Relaxed structures: SrCaPt8B2

The amount of C in SrCaPt8B2 was varied, by putting it in place of one B atom in cells of 36 and 24 atoms. In each cell the atoms and the lattice relaxed.

SrCaPt8B2 (P6/mmm), relaxed in PBEsol:
{"group": "P6/mmm", "cell": {"a": 5.472, "c": 7.478}, "sites": [["B", "2d", "1/3", "2/3", 0.5], ["Ca", "1b", 0, 0, 0.5], ["Pt", "2c", "1/3", "2/3", 0], ["Pt", "6i", 0, 0.5, 0.3027], ["Sr", "1a", 0, 0, 0]]}

SrCaPt8B2 (P6/mmm), relaxed in r2SCAN+SOC:
{"group": "P6/mmm", "cell": {"a": 5.503, "c": 7.507}, "sites": [["B", "2d", "1/3", "2/3", 0.5], ["Ca", "1b", 0, 0, 0.5], ["Pt", "2c", "1/3", "2/3", 0], ["Pt", "6i", 0, 0.5, 0.303], ["Sr", "1a", 0, 0, 0]]}

SrCaPt8B2 (P6/mmm), relaxed in HISS+SOC:
{"group": "P6/mmm", "cell": {"a": 5.494, "c": 7.456}, "sites": [["B", "2d", "1/3", "2/3", 0.5], ["Ca", "1b", 0, 0, 0.5], ["Pt", "2c", "1/3", "2/3", 0], ["Pt", "6i", 0, 0.5, 0.3055], ["Sr", "1a", 0, 0, 0]]}

SrCaPt8B2 (P6/mmm), relaxed in HSE06:
{"group": "P6/mmm", "cell": {"a": 5.506, "c": 7.498}, "sites": [["B", "2d", "1/3", "2/3", 0.5], ["Ca", "1b", 0, 0, 0.5], ["Pt", "2c", "1/3", "2/3", 0], ["Pt", "6i", 0, 0.5, 0.3051], ["Sr", "1a", 0, 0, 0]]}

C substituting for B in SrCaPt8B2 (P6/mmm), 16.7% C, relaxed in r2SCAN:
{"group": "R32", "cell": {"a": 9.534, "c": 22.518}, "sites": [["B", "6c", 0, 0, 0.334], ["B", "9d", 0, 0.3367, 0], ["C", "3a", 0, 0, 0], ["Ca", "9d", 0, 0.6639, 0], ["Pt", "3b", 0, 0, 0.5], ["Pt", "6c", 0, 0, 0.1662], ["Pt", "9e", 0, 0.3404, 0.5], ["Pt", "18f", 0, 0.1668, 0.3996], ["Pt", "18f", 0.0003, 0.1664, 0.7323], ["Pt", "18f", 0.0006, 0.1669, 0.9356], ["Sr", "9e", 0, 0.6695, 0.5]]}

C substituting for B in SrCaPt8B2 (P6/mmm), 16.7% C, relaxed in PBEsol:
{"group": "R32", "cell": {"a": 9.47, "c": 22.413}, "sites": [["B", "6c", 0, 0, 0.3341], ["B", "9d", 0, 0.3371, 0], ["C", "3a", 0, 0, 0], ["Ca", "9d", 0, 0.6635, 0], ["Pt", "3b", 0, 0, 0.5], ["Pt", "6c", 0, 0, 0.1661], ["Pt", "9e", 0, 0.3407, 0.5], ["Pt", "18f", 0.0001, 0.1669, 0.6], ["Pt", "18f", 0.0005, 0.1665, 0.7326], ["Pt", "18f", 0.0007, 0.1667, 0.9355], ["Sr", "9e", 0, 0.6697, 0.5]]}

C substituting for B in SrCaPt8B2 (P6/mmm), 16.7% C, relaxed in r2SCAN+SOC:
{"group": "R32", "cell": {"a": 9.529, "c": 22.482}, "sites": [["B", "6c", 0, 0, 0.334], ["B", "9d", 0, 0.3366, 0], ["C", "3a", 0, 0, 0], ["Ca", "9d", 0, 0.6639, 0], ["Pt", "3b", 0, 0, 0.5], ["Pt", "6c", 0, 0, 0.1662], ["Pt", "9e", 0, 0.34, 0.5], ["Pt", "18f", 0, 0.1668, 0.3997], ["Pt", "18f", 0.0003, 0.1664, 0.7324], ["Pt", "18f", 0.0005, 0.1668, 0.9354], ["Sr", "9e", 0, 0.6694, 0.5]]}

C substituting for B in SrCaPt8B2 (P6/mmm), 16.7% C, relaxed in HSE06:
{"group": "R32", "cell": {"a": 9.536, "c": 22.444}, "sites": [["B", "6c", 0, 0, 0.3338], ["B", "9d", 0, 0.3366, 0], ["C", "3a", 0, 0, 0], ["Ca", "9d", 0, 0.6636, 0], ["Pt", "3b", 0, 0, 0.5], ["Pt", "6c", 0, 0, 0.1661], ["Pt", "9e", 0, 0.3384, 0.5], ["Pt", "18f", 0.0002, 0.1669, 0.6011], ["Pt", "18f", 0.0006, 0.1665, 0.9362], ["Pt", "18f", 0.0006, 0.1666, 0.7319], ["Sr", "9e", 0, 0.6685, 0.5]]}

C substituting for B in SrCaPt8B2 (P6/mmm), 25% C, relaxed in r2SCAN:
{"group": "P-6m2", "cell": {"a": 5.505, "c": 15.004}, "sites": [["B", "1b", 0, 0, 0.5], ["B", "1c", "1/3", "2/3", 0], ["B", "1d", "1/3", "2/3", 0.5], ["C", "1a", 0, 0, 0], ["Ca", "1e", "2/3", "1/3", 0], ["Ca", "1f", "2/3", "1/3", 0.5], ["Pt", "2g", 0, 0, 0.2498], ["Pt", "2h", "1/3", "2/3", 0.2475], ["Pt", "6n", 0.1662, 0.3324, 0.0969], ["Pt", "6n", 0.1668, 0.3336, 0.4008], ["Sr", "2i", "2/3", "1/3", 0.2507]]}

C substituting for B in SrCaPt8B2 (P6/mmm), 25% C, relaxed in PBEsol:
{"group": "P-6m2", "cell": {"a": 5.47, "c": 14.918}, "sites": [["B", "1b", 0, 0, 0.5], ["B", "1c", "1/3", "2/3", 0], ["B", "1d", "1/3", "2/3", 0.5], ["C", "1a", 0, 0, 0], ["Ca", "1e", "2/3", "1/3", 0], ["Ca", "1f", "2/3", "1/3", 0.5], ["Pt", "2g", 0, 0, 0.2496], ["Pt", "2h", "1/3", "2/3", 0.2476], ["Pt", "6n", 0.166, 0.3321, 0.097], ["Pt", "6n", 0.1668, 0.3335, 0.4005], ["Sr", "2i", "2/3", "1/3", 0.2508]]}

C substituting for B in SrCaPt8B2 (P6/mmm), 25% C, relaxed in r2SCAN+SOC:
{"group": "P-6m2", "cell": {"a": 5.503, "c": 14.975}, "sites": [["B", "1b", 0, 0, 0.5], ["B", "1c", "1/3", "2/3", 0], ["B", "1d", "1/3", "2/3", 0.5], ["C", "1a", 0, 0, 0], ["Ca", "1e", "2/3", "1/3", 0], ["Ca", "1f", "2/3", "1/3", 0.5], ["Pt", "2g", 0, 0, 0.2497], ["Pt", "2h", "1/3", "2/3", 0.2477], ["Pt", "6n", 0.1662, 0.3323, 0.0971], ["Pt", "6n", 0.1668, 0.3335, 0.4007], ["Sr", "2i", "2/3", "1/3", 0.2507]]}

C substituting for B in SrCaPt8B2 (P6/mmm), 25% C, relaxed in HISS+SOC:
{"group": "P-6m2", "cell": {"a": 5.492, "c": 14.87}, "sites": [["B", "1b", 0, 0, 0.5], ["B", "1c", "1/3", "2/3", 0], ["B", "1d", "1/3", "2/3", 0.5], ["C", "1a", 0, 0, 0], ["Ca", "1e", "2/3", "1/3", 0], ["Ca", "1f", "2/3", "1/3", 0.5], ["Pt", "2g", 0, 0, 0.2496], ["Pt", "2h", "1/3", "2/3", 0.2476], ["Pt", "6n", 0.1658, 0.3317, 0.0957], ["Pt", "6n", 0.1667, 0.3334, 0.4019], ["Sr", "2i", "2/3", "1/3", 0.251]]}

C substituting for B in SrCaPt8B2 (P6/mmm), 25% C, relaxed in HSE06:
{"group": "P-6m2", "cell": {"a": 5.502, "c": 14.975}, "sites": [["B", "1b", 0, 0, 0.5], ["B", "1c", "1/3", "2/3", 0], ["B", "1d", "1/3", "2/3", 0.5], ["C", "1a", 0, 0, 0], ["Ca", "1e", "2/3", "1/3", 0], ["Ca", "1f", "2/3", "1/3", 0.5], ["Pt", "2g", 0, 0, 0.2497], ["Pt", "2h", "1/3", "2/3", 0.2473], ["Pt", "6n", 0.166, 0.332, 0.0958], ["Pt", "6n", 0.1668, 0.3336, 0.4015], ["Sr", "2i", "2/3", "1/3", 0.2509]]}
